Relaxed structures from a DFT study of Ga on Si's site at the antiphase boundary on (110) in SiC (F-43m)

They can include metastable forms and reference structures, such as a clean host or a free molecule. Learned potentials proposed many of the starting structures, and made any amorphous part.

A guest at one site (C176GaSi175, charge -1), relaxed in r2SCAN:
352
Lattice="6.1609 -8.7129 0 6.1609 8.7129 0 0 0 34.0665" pbc="T T T"
Si 4.622 -6.33 0.676
Si 7.701 -6.331 0.665
C 6.162 -5.24 0.674
Si 1.54 -1.974 0.673
Si 4.621 -1.975 0.674
Si 7.701 -1.975 0.678
Si 10.781 -1.975 0.674
C 3.081 -0.885 0.671
C 6.161 -0.884 0.677
C 9.241 -0.884 0.677
Si 4.619 2.383 0.676
Si 7.701 2.383 0.675
C 3.079 3.473 0.675
C 6.16 3.472 0.675
C 9.242 3.472 0.675
C 6.16 7.827 0.671
Si 6.164 -8.504 2.222
Si 6.163 -4.154 2.232
Si 9.239 -4.154 2.232
Si 3.082 -4.149 2.225
C 4.624 -3.066 2.199
C 7.701 -3.062 2.206
Si 3.077 0.209 2.222
Si 6.16 0.209 2.228
Si 9.242 0.209 2.228
C 1.54 1.299 2.18
C 4.62 1.297 2.204
C 7.701 1.297 2.204
C 10.782 1.297 2.204
Si 6.159 4.563 2.225
C 4.617 5.647 2.199
C 7.701 5.649 2.2
Si 4.626 -6.326 3.747
Si 7.701 -6.343 3.742
Si 1.54 -1.968 3.736
Si 4.619 -1.972 3.733
Si 7.701 -1.973 3.748
Si 10.783 -1.972 3.733
Si 4.615 2.387 3.747
Si 7.701 2.387 3.743
C 6.162 -5.241 3.781
C 3.089 -0.894 3.757
C 6.161 -0.883 3.773
C 9.241 -0.883 3.773
C 3.079 3.472 3.781
C 6.161 3.472 3.773
C 9.241 3.472 3.773
C 6.152 7.819 3.757
C 4.615 -3.051 5.241
C 1.54 1.221 5.159
C 4.626 5.662 5.241
C 7.701 5.654 5.249
Si 6.173 -8.501 5.314
Si 3.081 -4.14 5.33
C 7.701 -3.062 5.255
Si 3.068 0.212 5.314
Si 6.155 0.216 5.331
Si 9.247 0.216 5.331
C 4.617 1.296 5.257
C 7.701 1.293 5.252
C 10.785 1.296 5.257
Si 6.16 4.573 5.33
Si 6.153 -4.143 5.351
Si 9.248 -4.143 5.351
Si 4.624 -6.317 6.78
Ga 7.701 -6.346 6.776
Si 1.54 -1.977 6.777
Si 4.617 -1.98 6.773
Si 7.701 -1.983 6.778
Si 10.786 -1.98 6.773
Si 4.617 2.396 6.78
Si 7.701 2.377 6.777
C 6.083 -5.176 6.921
C 3.081 -0.889 6.908
C 6.16 -0.888 6.909
C 9.242 -0.888 6.909
C 3.158 3.537 6.92
C 6.174 3.466 6.906
C 9.228 3.466 6.906
C 6.16 7.824 6.908
C 6.15 -4.538 8.41
C 3.086 -0.217 8.406
C 6.159 -0.201 8.396
C 9.243 -0.201 8.396
C 3.092 4.175 8.41
C 6.162 4.156 8.394
C 9.241 4.156 8.394
C 6.155 8.496 8.406
Si 4.62 -3.456 8.53
Si 7.701 -3.467 8.526
Si 1.54 0.886 8.525
Si 4.613 0.893 8.518
Si 7.701 0.89 8.521
Si 10.789 0.893 8.518
Si 7.701 5.249 8.522
Si 4.622 5.257 8.53
Si 6.166 -5.655 9.968
Si 3.081 -1.302 9.974
Si 6.159 -1.302 9.973
Si 9.244 -1.302 9.973
Si 3.076 3.057 9.968
Si 6.159 3.054 9.969
Si 9.244 3.054 9.969
Si 6.16 7.411 9.974
C 4.617 -2.38 10.062
C 7.701 -2.379 10.055
C 1.54 1.973 10.065
C 4.619 1.974 10.051
C 7.701 1.974 10.05
C 10.783 1.974 10.051
C 4.625 6.333 10.062
C 7.701 6.329 10.053
C 6.162 -4.561 11.534
C 3.079 -0.204 11.533
C 6.16 -0.203 11.53
C 9.242 -0.203 11.53
C 3.08 4.151 11.534
C 6.16 4.15 11.53
C 9.242 4.15 11.53
C 6.162 8.509 11.533
Si 4.622 -3.475 11.562
Si 7.701 -3.474 11.56
Si 1.54 0.886 11.564
Si 4.618 0.883 11.558
Si 7.701 0.883 11.559
Si 10.784 0.883 11.558
Si 4.619 5.238 11.562
Si 7.701 5.238 11.559
Si 6.162 -5.653 13.078
C 4.621 -2.385 13.101
C 7.701 -2.384 13.1
Si 3.08 -1.296 13.076
Si 6.161 -1.297 13.076
Si 9.242 -1.297 13.076
C 1.54 1.971 13.107
C 4.62 1.972 13.1
C 7.701 1.971 13.099
C 10.782 1.972 13.1
Si 3.079 3.06 13.078
Si 6.16 3.059 13.076
Si 9.242 3.059 13.076
C 4.621 6.328 13.101
C 7.701 6.327 13.099
Si 6.161 7.416 13.076
C 6.161 -4.562 14.628
Si 4.621 -3.472 14.629
Si 7.701 -3.472 14.628
C 3.08 -0.206 14.628
C 6.161 -0.206 14.627
C 9.242 -0.206 14.627
Si 1.54 0.884 14.631
Si 4.62 0.884 14.628
Si 7.701 0.884 14.627
Si 10.782 0.884 14.628
C 3.081 4.151 14.628
C 6.161 4.15 14.626
C 9.242 4.15 14.626
Si 4.62 5.24 14.629
Si 7.701 5.24 14.628
C 6.161 8.506 14.628
Si 6.161 -5.652 16.166
C 4.621 -2.385 16.171
C 7.701 -2.384 16.171
Si 3.081 -1.296 16.166
Si 6.161 -1.296 16.166
Si 9.242 -1.295 16.166
C 1.54 1.972 16.173
C 4.621 1.972 16.171
C 7.701 1.972 16.17
C 10.782 1.972 16.171
Si 3.08 3.061 16.166
Si 6.161 3.061 16.165
Si 9.242 3.061 16.165
C 4.621 6.328 16.171
C 7.701 6.328 16.17
Si 6.161 7.417 16.166
C 6.161 -4.562 17.715
Si 4.621 -3.472 17.704
Si 7.701 -3.472 17.704
C 3.08 -0.206 17.715
C 6.161 -0.206 17.714
C 9.242 -0.206 17.714
Si 1.54 0.884 17.705
Si 4.621 0.884 17.703
Si 7.701 0.884 17.703
Si 10.782 0.884 17.703
C 3.08 4.151 17.715
C 6.161 4.151 17.714
C 9.242 4.151 17.714
Si 4.621 5.24 17.704
Si 7.701 5.24 17.703
C 6.161 8.507 17.715
C 4.621 -2.385 19.241
C 7.701 -2.385 19.241
C 1.54 1.972 19.242
C 4.621 1.972 19.241
C 7.701 1.972 19.241
C 10.782 1.972 19.241
C 4.621 6.328 19.241
C 7.701 6.328 19.241
Si 6.161 -5.653 19.255
Si 3.081 -1.297 19.255
Si 6.161 -1.297 19.255
Si 9.241 -1.297 19.255
Si 3.08 3.06 19.255
Si 6.161 3.06 19.254
Si 9.242 3.06 19.254
Si 6.161 7.416 19.255
C 6.161 -4.561 20.81
Si 4.621 -3.473 20.772
Si 7.701 -3.473 20.772
C 3.08 -0.204 20.81
C 6.161 -0.204 20.81
C 9.241 -0.204 20.81
Si 1.54 0.883 20.772
Si 4.621 0.883 20.772
Si 7.701 0.883 20.772
Si 10.782 0.883 20.772
C 3.081 4.152 20.81
C 6.161 4.152 20.81
C 9.241 4.152 20.809
Si 4.621 5.239 20.772
Si 7.701 5.239 20.772
C 6.161 8.509 20.81
C 4.621 -2.383 22.287
C 7.701 -2.382 22.287
C 1.54 1.974 22.287
C 4.621 1.974 22.287
C 7.701 1.974 22.287
C 10.782 1.974 22.287
C 4.621 6.33 22.287
C 7.701 6.33 22.287
Si 6.161 -5.657 22.36
Si 3.08 -1.301 22.36
Si 6.161 -1.3 22.36
Si 9.241 -1.3 22.36
Si 3.08 3.056 22.36
Si 6.161 3.056 22.36
Si 9.241 3.056 22.36
Si 6.161 7.412 22.36
Si 4.621 -3.464 23.811
Si 7.701 -3.464 23.811
Si 1.54 0.893 23.811
Si 4.621 0.893 23.811
Si 7.701 0.893 23.811
Si 10.782 0.893 23.811
Si 4.621 5.249 23.811
Si 7.701 5.249 23.811
C 6.161 -4.558 23.941
C 3.08 -0.201 23.941
C 6.161 -0.201 23.941
C 9.241 -0.201 23.941
C 3.08 4.155 23.941
C 6.161 4.155 23.941
C 9.241 4.155 23.941
C 6.161 8.511 23.941
C 6.161 -5.246 25.427
C 3.08 -0.889 25.427
C 6.161 -0.889 25.427
C 9.241 -0.889 25.427
C 3.08 3.467 25.427
C 6.161 3.467 25.427
C 9.241 3.467 25.427
C 6.161 7.823 25.427
Si 4.621 -6.34 25.558
Si 7.701 -6.339 25.557
Si 1.54 -1.983 25.558
Si 4.621 -1.983 25.558
Si 7.701 -1.983 25.558
Si 10.782 -1.983 25.558
Si 4.621 2.373 25.558
Si 7.701 2.373 25.558
Si 6.161 -8.503 27.009
Si 3.08 -4.147 27.009
Si 6.161 -4.146 27.009
Si 9.241 -4.147 27.009
Si 3.08 0.21 27.009
Si 6.161 0.21 27.009
Si 9.241 0.21 27.009
Si 6.161 4.566 27.009
C 4.621 -3.065 27.081
C 7.701 -3.064 27.081
C 1.54 1.292 27.08
C 4.621 1.292 27.081
C 7.701 1.292 27.081
C 10.782 1.292 27.081
C 4.621 5.648 27.081
C 7.701 5.648 27.081
Si 4.621 -6.33 28.597
Si 7.701 -6.33 28.596
C 6.161 -5.243 28.558
Si 1.54 -1.974 28.597
Si 4.621 -1.974 28.597
Si 7.701 -1.973 28.598
Si 10.782 -1.974 28.597
C 3.08 -0.887 28.557
C 6.161 -0.886 28.558
C 9.241 -0.886 28.558
Si 4.621 2.383 28.597
Si 7.701 2.383 28.598
C 3.08 3.47 28.558
C 6.161 3.47 28.558
C 9.241 3.47 28.558
C 6.161 7.826 28.557
Si 6.161 -8.507 30.113
Si 3.08 -4.15 30.115
Si 6.161 -4.15 30.115
Si 9.241 -4.15 30.115
C 4.621 -3.062 30.126
C 7.701 -3.062 30.127
Si 3.08 0.206 30.113
Si 6.161 0.206 30.115
Si 9.241 0.206 30.115
C 1.54 1.294 30.123
C 4.62 1.294 30.127
C 7.701 1.294 30.127
C 10.782 1.294 30.127
Si 6.161 4.563 30.115
C 4.621 5.651 30.126
C 7.701 5.65 30.126
Si 4.621 -6.331 31.666
Si 7.701 -6.331 31.662
C 6.161 -5.241 31.653
Si 1.54 -1.975 31.665
Si 4.621 -1.974 31.665
Si 7.701 -1.974 31.667
Si 10.782 -1.974 31.665
C 3.08 -0.885 31.651
C 6.161 -0.884 31.654
C 9.241 -0.884 31.654
Si 4.62 2.382 31.666
Si 7.701 2.382 31.666
C 3.08 3.472 31.653
C 6.161 3.471 31.654
C 9.241 3.472 31.654
C 6.161 7.828 31.651
Si 6.161 -8.508 33.201
Si 3.081 -4.151 33.204
Si 6.161 -4.151 33.205
Si 9.241 -4.151 33.205
C 4.621 -3.062 33.196
C 7.701 -3.061 33.199
Si 3.08 0.205 33.201
Si 6.16 0.205 33.205
Si 9.242 0.205 33.205
C 1.54 1.294 33.188
C 4.62 1.294 33.198
C 7.701 1.294 33.198
C 10.782 1.294 33.198
Si 6.16 4.562 33.204
C 4.62 5.651 33.196
C 7.701 5.65 33.196

A guest at one site (C176GaSi175, charge -1), relaxed in r2SCAN:
352
Lattice="6.1609 -8.7129 0 6.1609 8.7129 0 0 0 34.0665" pbc="T T T"
C 6.161 7.834 0.649
Si 4.622 -6.331 0.674
Si 7.699 -6.331 0.674
C 6.161 -5.239 0.674
Si 1.537 -1.97 0.668
Si 4.62 -1.97 0.674
Si 7.702 -1.97 0.674
Si 10.784 -1.97 0.668
C 3.08 -0.881 0.673
C 6.161 -0.881 0.675
C 9.241 -0.881 0.673
Si 4.619 2.385 0.673
Si 7.702 2.385 0.673
C 3.077 3.471 0.669
C 6.161 3.472 0.671
C 9.244 3.471 0.669
Si 6.161 -8.515 2.215
Si 3.078 -4.145 2.216
Si 6.161 -4.149 2.227
Si 9.244 -4.145 2.216
C 4.621 -3.059 2.201
C 7.7 -3.059 2.201
Si 3.076 0.211 2.227
Si 6.161 0.212 2.226
Si 9.245 0.211 2.227
C 1.539 1.299 2.202
C 4.62 1.299 2.204
C 7.701 1.299 2.204
C 10.782 1.299 2.202
Si 6.161 4.57 2.218
C 4.613 5.646 2.187
C 7.708 5.646 2.187
Si 4.608 -6.322 3.747
Si 7.713 -6.322 3.747
Si 1.529 -1.968 3.723
Si 4.616 -1.968 3.74
Si 7.705 -1.968 3.74
Si 10.793 -1.968 3.723
Si 4.622 2.394 3.741
Si 7.7 2.394 3.741
C 6.161 7.775 3.674
C 6.161 -5.239 3.772
C 3.079 -0.882 3.772
C 6.161 -0.884 3.773
C 9.242 -0.882 3.772
C 3.089 3.49 3.763
C 6.161 3.481 3.77
C 9.232 3.49 3.763
C 1.625 1.353 5.25
C 10.697 1.353 5.25
Ga 6.161 -8.522 5.345
Si 3.073 -4.136 5.33
Si 6.161 -4.147 5.327
Si 9.248 -4.136 5.33
C 4.62 -3.061 5.252
C 7.701 -3.061 5.252
Si 3.082 0.232 5.324
Si 6.161 0.218 5.327
Si 9.24 0.232 5.324
C 4.635 1.298 5.251
C 7.687 1.298 5.251
Si 6.161 4.581 5.327
C 4.625 5.662 5.252
C 7.697 5.662 5.252
Si 4.61 -6.337 6.767
Si 7.711 -6.337 6.767
Si 1.544 -1.986 6.794
Si 4.616 -1.979 6.776
Si 7.706 -1.979 6.776
Si 10.777 -1.986 6.794
Si 4.62 2.38 6.775
Si 7.701 2.38 6.775
C 6.161 -5.247 6.907
C 3.081 -0.882 6.905
C 6.161 -0.891 6.909
C 9.24 -0.882 6.905
C 3.082 3.478 6.924
C 6.161 3.472 6.91
C 9.239 3.478 6.924
C 6.161 7.743 7.026
C 6.161 -4.56 8.396
C 3.079 -0.201 8.397
C 6.161 -0.201 8.396
C 9.242 -0.201 8.397
C 3.076 4.147 8.415
C 9.246 4.147 8.415
C 6.161 4.163 8.395
C 6.161 8.499 8.447
Si 4.619 -3.467 8.524
Si 7.702 -3.467 8.524
Si 1.531 0.89 8.522
Si 4.618 0.893 8.521
Si 7.703 0.893 8.521
Si 10.79 0.89 8.522
Si 4.605 5.245 8.527
Si 7.716 5.245 8.527
Si 6.161 -5.662 9.972
Si 3.078 -1.302 9.972
Si 6.161 -1.302 9.972
Si 9.243 -1.302 9.972
Si 3.076 3.049 9.977
Si 9.246 3.049 9.977
Si 6.161 3.058 9.969
Si 6.161 7.413 10.001
C 4.621 -2.383 10.053
C 7.7 -2.383 10.053
C 1.538 1.969 10.059
C 4.621 1.973 10.053
C 7.7 1.973 10.053
C 10.783 1.969 10.059
C 4.621 6.329 10.06
C 7.7 6.329 10.06
C 6.161 -4.562 11.532
C 3.081 -0.206 11.532
C 6.161 -0.206 11.531
C 9.241 -0.206 11.532
C 3.08 4.149 11.535
C 6.161 4.15 11.532
C 9.242 4.149 11.535
Si 4.621 -3.476 11.561
Si 7.701 -3.476 11.561
Si 1.538 0.88 11.566
Si 4.621 0.881 11.56
Si 7.701 0.882 11.56
Si 10.783 0.88 11.566
Si 4.62 5.237 11.564
Si 7.701 5.237 11.564
C 6.161 8.505 11.554
Si 6.161 -5.655 13.079
C 4.621 -2.386 13.1
C 7.701 -2.386 13.1
Si 3.08 -1.299 13.078
Si 6.161 -1.298 13.077
Si 9.241 -1.299 13.078
C 1.54 1.971 13.104
C 4.62 1.97 13.1
C 7.701 1.97 13.1
C 10.781 1.971 13.104
Si 3.08 3.058 13.08
Si 6.161 3.058 13.078
Si 9.242 3.058 13.08
C 4.62 6.325 13.104
C 7.701 6.325 13.104
Si 6.161 7.414 13.089
C 6.161 -4.563 14.628
Si 4.62 -3.474 14.63
Si 7.701 -3.474 14.63
C 3.08 -0.207 14.628
C 6.161 -0.207 14.627
C 9.241 -0.207 14.628
Si 1.54 0.883 14.632
Si 4.62 0.883 14.629
Si 7.701 0.883 14.629
Si 10.782 0.883 14.632
C 3.08 4.149 14.629
C 6.161 4.149 14.628
C 9.241 4.149 14.629
Si 4.62 5.238 14.632
Si 7.701 5.238 14.632
C 6.161 8.506 14.635
Si 6.161 -5.653 16.168
C 4.62 -2.386 16.171
C 7.701 -2.386 16.171
Si 3.08 -1.297 16.167
Si 6.161 -1.297 16.167
Si 9.241 -1.297 16.167
C 1.54 1.971 16.173
C 4.62 1.971 16.171
C 7.701 1.971 16.171
C 10.781 1.971 16.173
Si 3.08 3.06 16.168
Si 6.161 3.059 16.167
Si 9.241 3.06 16.168
C 4.62 6.327 16.173
C 7.701 6.327 16.173
Si 6.161 7.416 16.171
C 6.161 -4.563 17.715
Si 4.62 -3.473 17.705
Si 7.701 -3.473 17.705
C 3.08 -0.207 17.715
C 6.161 -0.207 17.714
C 9.241 -0.207 17.715
Si 1.54 0.883 17.706
Si 4.62 0.883 17.705
Si 7.701 0.883 17.705
Si 10.782 0.883 17.706
C 3.08 4.15 17.715
C 6.161 4.149 17.715
C 9.241 4.15 17.715
Si 4.62 5.239 17.706
Si 7.701 5.239 17.706
C 6.161 8.506 17.717
C 4.62 -2.385 19.241
C 7.701 -2.385 19.241
C 1.54 1.971 19.242
C 4.62 1.971 19.241
C 7.701 1.971 19.241
C 10.781 1.971 19.242
C 4.621 6.327 19.242
C 7.701 6.327 19.242
Si 6.161 -5.654 19.256
Si 3.08 -1.298 19.256
Si 6.161 -1.297 19.255
Si 9.241 -1.298 19.256
Si 3.08 3.059 19.256
Si 6.161 3.059 19.256
Si 9.241 3.059 19.256
Si 6.161 7.415 19.257
C 6.161 -4.561 20.81
Si 4.62 -3.474 20.773
Si 7.701 -3.474 20.773
C 3.08 -0.205 20.81
C 6.161 -0.205 20.809
C 9.241 -0.205 20.81
Si 1.54 0.882 20.773
Si 4.62 0.882 20.773
Si 7.701 0.882 20.773
Si 10.781 0.882 20.773
C 3.08 4.152 20.81
C 6.161 4.152 20.809
C 9.241 4.152 20.81
Si 4.62 5.239 20.773
Si 7.701 5.239 20.773
C 6.161 8.508 20.81
C 4.62 -2.383 22.286
C 7.701 -2.383 22.286
C 1.54 1.974 22.286
C 4.62 1.974 22.286
C 7.701 1.974 22.286
C 10.781 1.974 22.286
C 4.621 6.33 22.286
C 7.701 6.33 22.286
Si 6.161 -5.657 22.361
Si 3.08 -1.301 22.361
Si 6.161 -1.301 22.361
Si 9.241 -1.301 22.361
Si 3.08 3.056 22.361
Si 6.161 3.055 22.361
Si 9.241 3.056 22.361
Si 6.161 7.412 22.361
Si 4.62 -3.464 23.811
Si 7.701 -3.464 23.811
Si 1.54 0.893 23.811
Si 4.62 0.893 23.811
Si 7.701 0.893 23.811
Si 10.782 0.893 23.811
Si 4.621 5.249 23.811
Si 7.701 5.249 23.811
C 6.161 -4.558 23.94
C 3.08 -0.201 23.94
C 6.161 -0.202 23.94
C 9.241 -0.201 23.94
C 3.08 4.155 23.94
C 6.161 4.155 23.94
C 9.241 4.155 23.94
C 6.161 8.511 23.939
C 6.161 -5.246 25.426
C 3.08 -0.889 25.426
C 6.161 -0.889 25.426
C 9.241 -0.889 25.426
C 3.08 3.467 25.426
C 6.161 3.467 25.426
C 9.241 3.467 25.426
C 6.161 7.824 25.425
Si 4.621 -6.339 25.558
Si 7.701 -6.339 25.558
Si 1.54 -1.983 25.557
Si 4.621 -1.983 25.558
Si 7.701 -1.983 25.558
Si 10.782 -1.983 25.557
Si 4.62 2.373 25.558
Si 7.701 2.373 25.558
Si 6.161 -8.503 27.007
Si 3.08 -4.146 27.008
Si 6.161 -4.146 27.009
Si 9.241 -4.146 27.008
Si 3.08 0.21 27.008
Si 6.161 0.21 27.009
Si 9.241 0.21 27.008
Si 6.161 4.566 27.008
C 4.621 -3.064 27.08
C 7.701 -3.064 27.08
C 1.54 1.292 27.079
C 4.621 1.292 27.08
C 7.701 1.292 27.08
C 10.782 1.292 27.079
C 4.621 5.648 27.079
C 7.701 5.648 27.079
Si 4.621 -6.329 28.596
Si 7.701 -6.329 28.596
C 6.161 -5.242 28.557
Si 1.54 -1.973 28.595
Si 4.62 -1.973 28.597
Si 7.701 -1.973 28.597
Si 10.782 -1.973 28.595
C 3.08 -0.886 28.556
C 6.161 -0.886 28.557
C 9.241 -0.886 28.556
Si 4.62 2.383 28.596
Si 7.701 2.383 28.596
C 3.08 3.471 28.556
C 6.161 3.47 28.556
C 9.241 3.471 28.556
C 6.161 7.827 28.553
Si 6.161 -8.506 30.109
Si 3.08 -4.149 30.113
Si 6.161 -4.149 30.114
Si 9.241 -4.149 30.113
C 4.621 -3.061 30.125
C 7.701 -3.061 30.125
Si 3.08 0.207 30.114
Si 6.161 0.207 30.114
Si 9.242 0.207 30.114
C 1.54 1.296 30.124
C 4.62 1.295 30.125
C 7.701 1.295 30.125
C 10.782 1.296 30.124
Si 6.161 4.563 30.113
C 4.62 5.651 30.123
C 7.701 5.651 30.123
C 6.161 7.829 31.642
Si 4.621 -6.329 31.664
Si 7.701 -6.329 31.664
C 6.161 -5.239 31.652
Si 1.54 -1.973 31.661
Si 4.62 -1.973 31.665
Si 7.701 -1.973 31.665
Si 10.782 -1.973 31.661
C 3.08 -0.883 31.651
C 6.161 -0.883 31.653
C 9.241 -0.883 31.651
Si 4.62 2.383 31.664
Si 7.701 2.383 31.664
C 3.08 3.473 31.65
C 6.161 3.472 31.651
C 9.241 3.473 31.65
Si 6.161 -8.507 33.191
Si 3.081 -4.15 33.201
Si 9.241 -4.15 33.201
Si 6.161 -4.149 33.204
C 4.621 -3.06 33.197
C 7.701 -3.06 33.197
Si 3.079 0.208 33.202
Si 6.161 0.208 33.203
Si 9.242 0.208 33.202
C 1.539 1.296 33.193
C 4.62 1.296 33.196
C 7.701 1.296 33.196
C 10.782 1.296 33.193
Si 6.161 4.564 33.2
C 4.62 5.651 33.191
C 7.702 5.651 33.191
